Relaxed structures from a DFT study of S at the Σ5 (310)[001] symmetric tilt grain boundary in fcc Cu

They can include metastable forms and reference structures, such as a clean host or a free molecule. Learned potentials proposed many of the starting structures, and made any amorphous part.

A periodic cell (Cu159S), relaxed in r2SCAN with the first 24 atoms held:
160
Lattice="7.1513 5.6536 0 -7.1513 5.6536 0 0 0 23.2678" pbc="T T T"
Cu 0.894 0.896 0
Cu -4.469 4.713 0
Cu -0.894 4.713 0
Cu 2.682 4.714 0
Cu -2.682 6.549 0
Cu 0.894 6.549 0
Cu 4.47 6.549 0
Cu -0.894 10.367 0
Cu -2.681 3.13 1.147
Cu 0.894 3.131 1.147
Cu -2.682 8.784 1.147
Cu 0.894 8.784 1.147
Cu -0.894 1.404 1.563
Cu -4.469 7.059 1.563
Cu -0.894 7.058 1.563
Cu 2.682 7.058 1.563
Cu -0.894 1.404 21.704
Cu -4.469 7.059 21.704
Cu -0.894 7.058 21.704
Cu 2.682 7.058 21.704
Cu -2.681 3.13 22.12
Cu 0.894 3.131 22.12
Cu -2.682 8.784 22.12
Cu 0.894 8.784 22.12
Cu -6.257 5.359 2.099
Cu -2.681 5.358 2.099
Cu 0.895 5.358 2.099
Cu 4.47 5.359 2.098
Cu -4.467 3.698 2.702
Cu -0.893 3.697 2.705
Cu 2.682 3.698 2.704
Cu -0.892 9.354 2.699
Cu 0.895 1.956 3.289
Cu -2.68 7.613 3.288
Cu 0.896 7.613 3.289
Cu 4.469 7.611 3.289
Cu -4.468 5.936 3.826
Cu -0.892 5.936 3.828
Cu 2.684 5.935 3.826
Cu 6.259 5.935 3.835
Cu -2.682 4.243 4.39
Cu 0.895 4.242 4.389
Cu 4.472 4.247 4.386
Cu 0.898 9.9 4.386
Cu -0.893 2.545 4.967
Cu 2.686 2.548 4.97
Cu -0.891 8.206 4.96
Cu 2.683 8.201 4.97
Cu 0.905 0.852 5.54
Cu -2.683 6.499 5.532
Cu 0.899 6.499 5.53
Cu 4.463 6.506 5.54
Cu -4.468 4.814 6.091
Cu -0.891 4.806 6.087
Cu 2.685 4.816 6.088
Cu -0.89 10.473 6.093
Cu -2.685 3.117 6.657
Cu 0.903 3.119 6.657
Cu -2.677 8.77 6.654
Cu 0.894 8.77 6.655
Cu -0.889 1.431 7.229
Cu -0.89 7.059 7.199
Cu -4.453 7.072 7.25
Cu 2.672 7.075 7.25
Cu -6.252 5.386 7.799
Cu -2.68 5.376 7.801
Cu 0.9 5.378 7.799
Cu 4.47 5.389 7.799
Cu -4.477 3.708 8.35
Cu -0.887 3.709 8.348
Cu 2.695 3.709 8.347
Cu -0.89 9.381 8.325
Cu 0.901 1.975 8.915
Cu -2.688 7.617 8.929
Cu 0.906 7.621 8.932
Cu 4.471 7.632 8.915
Cu -0.885 5.933 9.526
Cu -4.472 5.952 9.548
Cu 6.261 5.993 9.505
Cu 2.692 5.955 9.551
Cu -2.677 4.268 10.078
Cu 0.9 4.264 10.076
Cu 4.488 4.283 10.077
Cu 0.882 9.939 10.083
S -0.899 8.113 10.4
Cu -0.891 2.532 10.493
Cu 2.658 2.527 10.492
Cu 2.713 8.185 10.496
Cu 0.934 0.964 11.628
Cu -4.488 4.732 11.643
Cu 2.713 4.724 11.642
Cu 4.43 6.622 11.641
Cu -0.888 4.728 11.65
Cu -0.893 10.567 11.664
Cu -2.774 6.498 11.783
Cu 1.002 6.49 11.782
Cu -0.889 8.204 12.647
Cu -0.892 2.496 12.793
Cu 2.696 2.524 12.796
Cu 2.68 8.184 12.799
Cu -2.677 4.24 13.209
Cu 0.901 4.237 13.207
Cu 4.486 4.268 13.214
Cu 0.887 9.926 13.212
Cu -4.464 5.949 13.75
Cu 2.686 5.949 13.745
Cu -0.89 5.96 13.73
Cu 6.26 5.954 13.801
Cu -2.649 7.613 14.316
Cu 0.871 7.615 14.315
Cu 0.901 1.961 14.354
Cu 4.471 7.615 14.357
Cu -4.473 3.7 14.936
Cu -0.889 3.698 14.93
Cu 2.691 3.699 14.933
Cu -0.89 9.326 14.89
Cu -6.25 5.376 15.479
Cu -2.674 5.375 15.471
Cu 0.895 5.376 15.469
Cu 4.469 5.376 15.479
Cu -0.89 1.419 16.048
Cu -4.455 7.068 16.027
Cu -0.89 7.06 16.035
Cu 2.674 7.067 16.025
Cu -2.683 3.113 16.614
Cu 0.901 3.113 16.614
Cu -2.672 8.759 16.602
Cu 0.891 8.759 16.603
Cu -4.469 4.811 17.182
Cu -0.891 4.808 17.179
Cu 2.686 4.809 17.18
Cu -0.891 10.455 17.163
Cu 0.9 0.845 17.734
Cu -2.679 6.496 17.732
Cu 0.897 6.495 17.731
Cu 4.47 6.499 17.733
Cu -0.892 2.546 18.3
Cu 2.687 2.543 18.298
Cu -0.892 8.194 18.297
Cu 2.68 8.197 18.297
Cu -2.682 4.242 18.88
Cu 0.897 4.242 18.88
Cu 4.472 4.24 18.875
Cu 0.893 9.895 18.877
Cu -4.468 5.933 19.443
Cu -0.892 5.932 19.442
Cu 2.682 5.933 19.441
Cu 6.258 5.933 19.434
Cu 0.895 1.958 19.979
Cu -2.68 7.609 19.978
Cu 0.894 7.609 19.978
Cu 4.471 7.611 19.979
Cu -4.471 3.696 20.564
Cu -0.894 3.695 20.564
Cu 2.683 3.696 20.563
Cu -0.894 9.349 20.563
Cu -6.258 5.359 21.166
Cu -2.68 5.357 21.169
Cu 0.894 5.357 21.17
Cu 4.473 5.357 21.166

A periodic cell (Cu159S), relaxed in r2SCAN with the first 24 atoms held:
160
Lattice="7.1513 5.6536 0 -7.1513 5.6536 0 0 0 23.2678" pbc="T T T"
Cu 0.894 0.896 0
Cu -4.469 4.713 0
Cu -0.894 4.713 0
Cu 2.682 4.714 0
Cu -2.682 6.549 0
Cu 0.894 6.549 0
Cu 4.47 6.549 0
Cu -0.894 10.367 0
Cu -2.681 3.13 1.147
Cu 0.894 3.131 1.147
Cu -2.682 8.784 1.147
Cu 0.894 8.784 1.147
Cu -0.894 1.404 1.563
Cu -4.469 7.059 1.563
Cu -0.894 7.058 1.563
Cu 2.682 7.058 1.563
Cu -0.894 1.404 21.704
Cu -4.469 7.059 21.704
Cu -0.894 7.058 21.704
Cu 2.682 7.058 21.704
Cu -2.681 3.13 22.12
Cu 0.894 3.131 22.12
Cu -2.682 8.784 22.12
Cu 0.894 8.784 22.12
Cu -6.256 5.359 2.097
Cu -2.68 5.355 2.098
Cu 0.894 5.357 2.099
Cu 4.469 5.359 2.097
Cu -4.469 3.696 2.703
Cu -0.892 3.693 2.708
Cu 2.682 3.696 2.706
Cu -0.893 9.351 2.701
Cu 0.893 1.957 3.291
Cu -2.681 7.61 3.288
Cu 0.895 7.609 3.288
Cu 4.472 7.611 3.29
Cu -4.467 5.935 3.824
Cu -0.893 5.933 3.826
Cu 2.684 5.935 3.828
Cu 6.26 5.935 3.823
Cu -2.681 4.24 4.39
Cu 0.894 4.24 4.392
Cu 4.472 4.244 4.385
Cu 0.897 9.898 4.385
Cu -0.891 2.541 4.985
Cu 2.683 2.543 4.969
Cu -0.892 8.198 4.965
Cu 2.686 8.197 4.966
Cu 0.895 0.843 5.536
Cu -2.684 6.497 5.535
Cu 0.896 6.496 5.534
Cu 4.474 6.497 5.535
Cu -4.469 4.812 6.088
Cu -0.893 4.81 6.085
Cu 2.688 4.811 6.088
Cu -0.891 10.468 6.083
Cu -2.681 8.765 6.646
Cu 0.899 8.766 6.643
Cu -2.685 3.11 6.665
Cu 0.903 3.109 6.666
Cu -4.473 7.066 7.237
Cu -0.891 7.062 7.225
Cu 2.692 7.069 7.233
Cu -0.89 1.409 7.254
Cu -6.263 5.376 7.804
Cu -2.685 5.375 7.792
Cu 0.905 5.375 7.791
Cu 4.481 5.375 7.804
Cu -4.476 3.706 8.341
Cu -0.888 3.708 8.327
Cu 2.696 3.703 8.342
Cu -0.89 9.34 8.315
Cu 0.891 1.956 8.942
Cu -2.678 7.609 8.91
Cu 0.9 7.611 8.903
Cu 4.478 7.612 8.941
Cu -0.886 5.945 9.509
Cu -4.476 5.96 9.53
Cu 2.693 5.961 9.528
Cu 6.259 5.959 9.569
Cu -2.679 4.265 10.055
Cu 0.899 4.263 10.052
Cu 4.467 4.25 10.068
Cu 0.903 9.907 10.069
Cu 2.699 2.542 10.482
Cu -0.891 2.574 10.486
Cu -0.886 8.129 10.472
Cu 2.67 8.196 10.48
Cu 0.964 1.079 11.639
Cu -4.444 4.785 11.633
Cu -0.89 4.804 11.632
Cu 2.664 4.782 11.629
Cu -2.69 6.602 11.623
Cu 0.91 6.599 11.636
Cu 4.404 6.726 11.631
S -0.892 10.282 11.631
Cu 2.707 2.542 12.785
Cu -0.891 2.577 12.784
Cu -0.891 8.125 12.793
Cu 2.671 8.201 12.784
Cu -2.679 4.269 13.213
Cu 0.901 4.263 13.209
Cu 4.47 4.255 13.195
Cu 0.903 9.911 13.198
Cu -4.473 5.961 13.739
Cu 2.695 5.96 13.733
Cu 6.262 5.963 13.694
Cu -0.889 5.942 13.757
Cu 0.894 1.958 14.323
Cu 4.478 7.615 14.326
Cu -2.679 7.611 14.362
Cu 0.901 7.611 14.355
Cu -4.477 3.706 14.925
Cu -0.89 3.708 14.941
Cu 2.697 3.704 14.924
Cu -0.892 9.343 14.951
Cu -6.265 5.378 15.462
Cu -2.685 5.376 15.477
Cu 0.906 5.377 15.473
Cu 4.483 5.377 15.459
Cu -0.892 1.411 16.011
Cu -4.473 7.069 16.033
Cu -0.889 7.065 16.04
Cu 2.692 7.068 16.028
Cu -2.685 3.112 16.601
Cu 0.903 3.11 16.6
Cu -2.681 8.768 16.621
Cu 0.899 8.768 16.62
Cu -4.471 4.813 17.179
Cu -0.891 4.814 17.182
Cu 2.687 4.813 17.18
Cu -0.892 10.467 17.183
Cu 0.893 0.844 17.729
Cu -2.681 6.501 17.731
Cu 0.9 6.501 17.732
Cu 4.475 6.497 17.727
Cu -0.892 2.543 18.281
Cu 2.68 2.545 18.3
Cu -0.891 8.2 18.302
Cu 2.686 8.197 18.296
Cu -2.679 4.244 18.875
Cu 0.895 4.243 18.875
Cu 4.47 4.244 18.882
Cu 0.897 9.896 18.883
Cu -4.468 5.937 19.442
Cu -0.892 5.935 19.441
Cu 2.683 5.935 19.441
Cu 6.258 5.935 19.442
Cu 0.892 1.959 19.975
Cu -2.681 7.61 19.979
Cu 0.896 7.61 19.979
Cu 4.473 7.612 19.975
Cu -4.468 3.698 20.563
Cu -0.894 3.694 20.558
Cu 2.68 3.697 20.564
Cu -0.894 9.352 20.567
Cu -6.255 5.36 21.168
Cu -2.678 5.357 21.168
Cu 0.893 5.358 21.168
Cu 4.468 5.359 21.169

A periodic cell (Cu160S), relaxed in r2SCAN with the first 24 atoms held:
161
Lattice="7.1513 5.6536 0 -7.1513 5.6536 0 0 0 23.2678" pbc="T T T"
Cu 0.894 0.896 0
Cu -4.469 4.713 0
Cu -0.894 4.713 0
Cu 2.682 4.714 0
Cu -2.682 6.549 0
Cu 0.894 6.549 0
Cu 4.47 6.549 0
Cu -0.894 10.367 0
Cu -2.681 3.13 1.147
Cu 0.894 3.131 1.147
Cu -2.682 8.784 1.147
Cu 0.894 8.784 1.147
Cu -0.894 1.404 1.563
Cu -4.469 7.059 1.563
Cu -0.894 7.058 1.563
Cu 2.682 7.058 1.563
Cu -0.894 1.404 21.704
Cu -4.469 7.059 21.704
Cu -0.894 7.058 21.704
Cu 2.682 7.058 21.704
Cu -2.681 3.13 22.12
Cu 0.894 3.131 22.12
Cu -2.682 8.784 22.12
Cu 0.894 8.784 22.12
Cu -6.26 5.363 2.093
Cu -2.689 5.362 2.09
Cu 0.887 5.362 2.092
Cu 4.466 5.362 2.089
Cu -4.473 3.708 2.689
Cu -0.899 3.708 2.695
Cu 2.678 3.71 2.687
Cu -0.896 9.361 2.687
Cu 0.886 1.968 3.281
Cu -2.692 7.622 3.281
Cu 0.888 7.622 3.268
Cu 4.468 7.619 3.282
Cu -4.482 5.947 3.821
Cu -0.912 5.949 3.81
Cu 2.679 5.947 3.811
Cu 6.251 5.944 3.817
Cu -2.698 4.259 4.371
Cu 0.884 4.261 4.372
Cu 4.471 4.26 4.364
Cu 0.885 9.906 4.375
Cu 2.666 2.567 4.945
Cu -0.902 8.219 4.946
Cu 2.672 8.218 4.943
Cu -0.903 2.562 4.956
Cu 0.876 0.86 5.52
Cu -2.707 6.52 5.52
Cu 0.878 6.533 5.481
Cu 4.469 6.517 5.525
Cu -4.498 4.827 6.079
Cu -0.921 4.838 6.051
Cu 2.684 4.839 6.051
Cu -0.889 10.482 6.082
Cu -2.7 3.147 6.621
Cu 0.871 3.141 6.636
Cu -2.695 8.802 6.608
Cu 0.884 8.786 6.65
Cu -0.9 1.434 7.227
Cu -4.52 7.098 7.206
Cu -0.905 7.096 7.203
Cu 2.666 7.107 7.192
Cu 0.88 5.445 7.67
Cu -6.275 5.416 7.819
Cu -2.731 5.404 7.773
Cu 4.475 5.381 7.778
Cu -0.93 3.757 8.309
Cu 2.637 3.753 8.3
Cu -0.879 9.37 8.339
Cu -4.504 3.734 8.351
Cu -2.685 7.689 8.78
Cu 4.439 7.653 8.824
Cu 0.827 2.056 8.919
Cu 0.89 7.599 8.935
Cu -1.01 6.015 9.51
Cu 2.747 6.003 9.48
Cu 6.232 5.941 9.551
Cu -4.541 5.996 9.554
Cu 0.857 4.575 9.85
Cu -2.71 4.301 10.055
Cu 4.437 4.268 10.057
Cu 0.89 9.908 10.106
Cu -1.088 2.511 10.449
Cu -0.88 8.186 10.494
Cu 2.724 8.171 10.488
S -3.878 7.894 10.699
Cu 1.096 2.822 11.324
Cu -0.773 4.662 11.624
Cu 2.606 4.843 11.64
Cu 0.845 6.655 11.623
Cu -4.443 4.654 11.678
Cu 4.455 6.527 11.677
Cu -0.95 10.333 11.665
Cu -2.519 6.383 11.865
Cu -6.31 6.241 11.996
Cu -0.86 2.418 12.789
Cu -0.897 8.129 12.83
Cu 2.708 8.081 12.802
Cu 2.834 2.464 12.894
Cu -2.622 4.151 13.204
Cu 0.904 9.771 13.25
Cu 0.943 4.206 13.337
Cu 4.468 4.26 13.275
Cu -4.422 5.839 13.809
Cu -0.86 5.875 13.769
Cu 2.696 5.894 13.817
Cu 6.269 5.863 13.815
Cu 0.943 1.882 14.357
Cu -2.619 7.544 14.449
Cu 0.91 7.536 14.384
Cu 4.502 7.546 14.37
Cu -4.438 3.609 14.953
Cu -0.872 3.621 14.96
Cu 2.721 3.64 15.002
Cu -0.881 9.287 14.984
Cu -6.231 5.306 15.502
Cu -2.649 5.296 15.5
Cu 0.906 5.322 15.535
Cu 4.49 5.33 15.536
Cu -0.862 1.359 16.062
Cu -4.446 7.005 16.065
Cu -0.861 7.003 16.086
Cu 2.702 7.013 16.077
Cu -2.66 3.054 16.639
Cu 0.913 3.055 16.636
Cu 0.915 8.714 16.639
Cu -2.658 8.721 16.67
Cu -4.449 4.76 17.195
Cu -0.878 4.756 17.212
Cu 2.695 4.767 17.222
Cu -0.872 10.423 17.216
Cu 0.915 0.801 17.753
Cu -2.666 6.454 17.752
Cu 0.913 6.46 17.773
Cu 4.489 6.462 17.767
Cu -0.878 2.505 18.321
Cu 2.693 2.506 18.32
Cu -0.877 8.164 18.329
Cu 2.696 8.164 18.323
Cu -2.672 4.211 18.898
Cu 0.902 4.21 18.899
Cu 4.483 4.218 18.909
Cu 0.91 9.867 18.898
Cu -4.457 5.907 19.454
Cu -0.888 5.909 19.457
Cu 2.694 5.912 19.464
Cu 6.272 5.91 19.461
Cu 0.903 1.935 19.99
Cu -2.676 7.591 19.989
Cu 0.903 7.593 19.997
Cu 4.479 7.592 19.993
Cu -4.464 3.683 20.575
Cu -0.89 3.683 20.574
Cu 2.686 3.684 20.574
Cu -0.887 9.34 20.577
Cu -6.248 5.35 21.18
Cu -2.677 5.351 21.179
Cu 0.898 5.35 21.176
Cu 4.477 5.351 21.182

A periodic cell (Cu160), relaxed in r2SCAN with the first 24 atoms held:
160
Lattice="7.1513 5.6536 0 -7.1513 5.6536 0 0 0 23.2678" pbc="T T T"
Cu 0.894 0.896 0
Cu -4.469 4.713 0
Cu -0.894 4.713 0
Cu 2.682 4.714 0
Cu -2.682 6.549 0
Cu 0.894 6.549 0
Cu 4.47 6.549 0
Cu -0.894 10.367 0
Cu -2.681 3.13 1.147
Cu 0.894 3.131 1.147
Cu -2.682 8.784 1.147
Cu 0.894 8.784 1.147
Cu -0.894 1.404 1.563
Cu -4.469 7.059 1.563
Cu -0.894 7.058 1.563
Cu 2.682 7.058 1.563
Cu -0.894 1.404 21.704
Cu -4.469 7.059 21.704
Cu -0.894 7.058 21.704
Cu 2.682 7.058 21.704
Cu -2.681 3.13 22.12
Cu 0.894 3.131 22.12
Cu -2.682 8.784 22.12
Cu 0.894 8.784 22.12
Cu -6.268 5.364 2.101
Cu -2.691 5.365 2.096
Cu 0.892 5.364 2.102
Cu 4.466 5.363 2.106
Cu -4.478 3.711 2.699
Cu -0.898 3.713 2.705
Cu 2.677 3.708 2.711
Cu -0.903 9.361 2.709
Cu 0.882 1.975 3.296
Cu -2.696 7.627 3.294
Cu 0.883 7.63 3.282
Cu 4.466 7.629 3.294
Cu -4.49 5.954 3.83
Cu -0.912 5.96 3.821
Cu 2.679 5.955 3.832
Cu 6.248 5.953 3.84
Cu -2.701 4.276 4.382
Cu 0.884 4.274 4.399
Cu 4.461 4.264 4.409
Cu 0.874 9.918 4.397
Cu -0.905 2.582 4.978
Cu 2.663 2.571 4.985
Cu -0.917 8.227 4.985
Cu 2.667 8.237 4.962
Cu -2.719 6.536 5.545
Cu 4.465 6.536 5.548
Cu 0.874 6.552 5.506
Cu 0.874 0.879 5.554
Cu 2.679 4.844 6.099
Cu -4.507 4.857 6.101
Cu -0.929 4.871 6.078
Cu -0.902 10.494 6.119
Cu -2.711 3.185 6.639
Cu 0.874 3.166 6.668
Cu -2.715 8.794 6.697
Cu 0.873 8.807 6.683
Cu -0.904 1.461 7.25
Cu 2.664 7.122 7.21
Cu -4.52 7.123 7.288
Cu -0.933 7.123 7.254
Cu 0.877 5.47 7.699
Cu 4.465 5.398 7.808
Cu -2.761 5.463 7.817
Cu -6.272 5.443 7.861
Cu -0.941 3.793 8.313
Cu 2.653 3.733 8.41
Cu -4.505 3.769 8.363
Cu -0.9 9.38 8.375
Cu 4.43 7.678 8.83
Cu 0.844 2.081 8.951
Cu 0.897 7.621 8.961
Cu -2.776 7.688 8.998
Cu -1.002 6.04 9.521
Cu 2.754 6.01 9.511
Cu 6.236 5.974 9.562
Cu -4.556 6.145 9.71
Cu 0.859 4.58 9.873
Cu -2.719 4.352 10.041
Cu 4.442 4.265 10.086
Cu 0.904 9.923 10.113
Cu -1.094 2.549 10.438
Cu -0.916 8.2 10.5
Cu 2.734 8.197 10.489
Cu 1.139 2.8 11.272
Cu -0.791 4.687 11.613
Cu 2.638 4.743 11.599
Cu -2.544 6.458 11.646
Cu 0.894 6.651 11.64
Cu -4.412 4.692 11.671
Cu 4.444 6.535 11.669
Cu -0.937 10.347 11.651
Cu -6.255 6.255 11.917
Cu 2.958 2.404 12.629
Cu -0.853 2.429 12.759
Cu -0.928 8.123 12.8
Cu 2.721 8.119 12.792
Cu -2.609 4.173 13.192
Cu 4.464 4.237 13.209
Cu 0.907 9.786 13.217
Cu 0.951 4.209 13.271
Cu -0.861 5.887 13.742
Cu -4.391 5.881 13.756
Cu 2.705 5.907 13.751
Cu 6.278 5.879 13.773
Cu 0.996 1.898 14.267
Cu 0.909 7.55 14.341
Cu 4.51 7.557 14.345
Cu -2.639 7.554 14.396
Cu -4.432 3.641 14.931
Cu -0.852 3.629 14.923
Cu 2.73 3.624 14.903
Cu -0.877 9.3 14.946
Cu -6.218 5.329 15.46
Cu -2.639 5.31 15.477
Cu 0.926 5.325 15.485
Cu 4.491 5.331 15.483
Cu -0.843 1.369 16.018
Cu -4.44 7.012 16.041
Cu -0.859 7.015 16.048
Cu 2.704 7.026 16.034
Cu -2.649 3.061 16.611
Cu 0.933 3.058 16.587
Cu -2.66 8.726 16.627
Cu 0.918 8.726 16.609
Cu -4.445 4.767 17.178
Cu -0.864 4.762 17.179
Cu 2.702 4.769 17.175
Cu -0.868 10.433 17.18
Cu 0.918 0.806 17.733
Cu -2.657 6.46 17.735
Cu 0.918 6.466 17.739
Cu 4.494 6.466 17.73
Cu -0.868 2.508 18.292
Cu 2.697 2.512 18.301
Cu -0.876 8.171 18.302
Cu 2.7 8.168 18.298
Cu -2.663 4.213 18.876
Cu 0.911 4.213 18.873
Cu 4.483 4.22 18.881
Cu 0.91 9.87 18.879
Cu -4.454 5.911 19.441
Cu -0.879 5.912 19.441
Cu 2.696 5.913 19.44
Cu 6.271 5.913 19.444
Cu 0.905 1.938 19.98
Cu -2.671 7.594 19.979
Cu 0.905 7.595 19.981
Cu 4.482 7.593 19.977
Cu -4.462 3.683 20.561
Cu -0.886 3.681 20.559
Cu 2.688 3.684 20.562
Cu -0.888 9.339 20.563
Cu -6.249 5.35 21.169
Cu -2.673 5.35 21.168
Cu 0.902 5.351 21.166
Cu 4.476 5.351 21.17

A periodic cell (Cu160S), relaxed in r2SCAN with the first 24 atoms held:
161
Lattice="7.1513 5.6536 0 -7.1513 5.6536 0 0 0 23.2678" pbc="T T T"
Cu 0.894 0.896 0
Cu -4.469 4.713 0
Cu -0.894 4.713 0
Cu 2.682 4.714 0
Cu -2.682 6.549 0
Cu 0.894 6.549 0
Cu 4.47 6.549 0
Cu -0.894 10.367 0
Cu -2.681 3.13 1.147
Cu 0.894 3.131 1.147
Cu -2.682 8.784 1.147
Cu 0.894 8.784 1.147
Cu -0.894 1.404 1.563
Cu -4.469 7.059 1.563
Cu -0.894 7.058 1.563
Cu 2.682 7.058 1.563
Cu -0.894 1.404 21.704
Cu -4.469 7.059 21.704
Cu -0.894 7.058 21.704
Cu 2.682 7.058 21.704
Cu -2.681 3.13 22.12
Cu 0.894 3.131 22.12
Cu -2.682 8.784 22.12
Cu 0.894 8.784 22.12
Cu -6.257 5.357 2.092
Cu -2.683 5.357 2.087
Cu 0.894 5.357 2.092
Cu 4.472 5.355 2.087
Cu -4.469 3.697 2.69
Cu -0.894 3.697 2.693
Cu 2.682 3.697 2.694
Cu -0.892 9.35 2.689
Cu 0.895 1.953 3.28
Cu -2.685 7.606 3.277
Cu 0.894 7.604 3.272
Cu 4.474 7.606 3.278
Cu -4.472 5.927 3.816
Cu -0.9 5.931 3.809
Cu 2.69 5.93 3.811
Cu 6.262 5.926 3.814
Cu -2.686 4.237 4.367
Cu 0.896 4.238 4.367
Cu 4.479 4.236 4.365
Cu 0.895 9.884 4.372
Cu -0.89 8.189 4.942
Cu 2.682 8.189 4.942
Cu -0.889 2.537 4.95
Cu 2.683 2.537 4.951
Cu 0.896 0.831 5.519
Cu -2.688 6.489 5.514
Cu 0.896 6.491 5.5
Cu 4.481 6.488 5.515
Cu -0.897 4.803 6.049
Cu -4.48 4.791 6.071
Cu 2.693 4.802 6.051
Cu -0.878 10.445 6.072
Cu -2.686 3.101 6.614
Cu 0.897 3.108 6.624
Cu 0.896 8.741 6.643
Cu -2.673 8.755 6.615
Cu -0.88 1.395 7.211
Cu -4.477 7.049 7.21
Cu -0.889 7.054 7.193
Cu 2.685 7.052 7.194
Cu 0.897 5.382 7.729
Cu -6.254 5.346 7.794
Cu 4.491 5.35 7.752
Cu -2.698 5.353 7.75
Cu -4.475 3.662 8.322
Cu -0.9 3.688 8.285
Cu 2.695 3.687 8.287
Cu -0.88 9.315 8.324
Cu -2.677 7.594 8.845
Cu 4.474 7.591 8.844
Cu 0.897 1.951 8.864
Cu 0.899 7.581 8.935
Cu -4.479 5.908 9.503
Cu -0.924 5.948 9.462
Cu 2.718 5.945 9.461
Cu 6.276 5.907 9.505
Cu 0.895 4.365 9.919
Cu -2.672 4.259 10.013
Cu 4.468 4.259 10.018
Cu 0.899 9.831 10.089
Cu -1.029 2.493 10.44
Cu 2.819 2.495 10.438
Cu -0.949 8.137 10.479
Cu 2.747 8.133 10.475
S 0.897 2.902 11.633
Cu -4.407 4.679 11.628
Cu -0.907 4.853 11.629
Cu 2.701 4.858 11.631
Cu -6.248 6.288 11.585
Cu 4.484 6.557 11.643
Cu 0.895 6.699 11.636
Cu -0.946 10.34 11.631
Cu -2.691 6.556 11.655
Cu -1.02 2.508 12.833
Cu 2.821 2.512 12.831
Cu -0.943 8.148 12.794
Cu 2.736 8.143 12.79
Cu -2.674 4.264 13.248
Cu 0.899 9.849 13.17
Cu 4.471 4.269 13.251
Cu 0.899 4.37 13.346
Cu -4.48 5.918 13.751
Cu 6.276 5.917 13.756
Cu -0.921 5.953 13.799
Cu 2.716 5.951 13.802
Cu 0.898 7.589 14.334
Cu 0.899 1.965 14.409
Cu -2.676 7.601 14.417
Cu 4.472 7.598 14.416
Cu -4.477 3.671 14.941
Cu -0.878 9.325 14.943
Cu -0.899 3.696 14.982
Cu 2.696 3.697 14.984
Cu -6.252 5.356 15.467
Cu -2.696 5.358 15.509
Cu 0.897 5.39 15.537
Cu 4.492 5.359 15.514
Cu -0.881 1.402 16.053
Cu -4.475 7.056 16.052
Cu -0.889 7.06 16.07
Cu 2.685 7.061 16.071
Cu 0.897 3.115 16.644
Cu 0.898 8.75 16.624
Cu -2.686 3.108 16.651
Cu -2.67 8.761 16.651
Cu -4.48 4.799 17.195
Cu -0.899 4.808 17.215
Cu 2.691 4.808 17.218
Cu -0.878 10.453 17.195
Cu 0.897 0.837 17.746
Cu -2.688 6.492 17.748
Cu 0.897 6.497 17.766
Cu 4.48 6.494 17.75
Cu -0.891 2.54 18.315
Cu 2.683 2.538 18.315
Cu -0.889 8.194 18.323
Cu 2.682 8.195 18.325
Cu -2.687 4.241 18.901
Cu 0.896 4.241 18.898
Cu 4.478 4.241 18.901
Cu 0.896 9.89 18.895
Cu -4.471 5.93 19.452
Cu -0.897 5.932 19.456
Cu 2.689 5.933 19.457
Cu 6.262 5.93 19.452
Cu 0.895 1.955 19.986
Cu -2.684 7.608 19.987
Cu 0.896 7.608 19.994
Cu 4.473 7.608 19.988
Cu -4.47 3.7 20.579
Cu -0.894 3.697 20.573
Cu 2.683 3.698 20.573
Cu -0.893 9.351 20.578
Cu -6.257 5.358 21.177
Cu -2.682 5.357 21.179
Cu 0.896 5.358 21.174
Cu 4.471 5.358 21.178
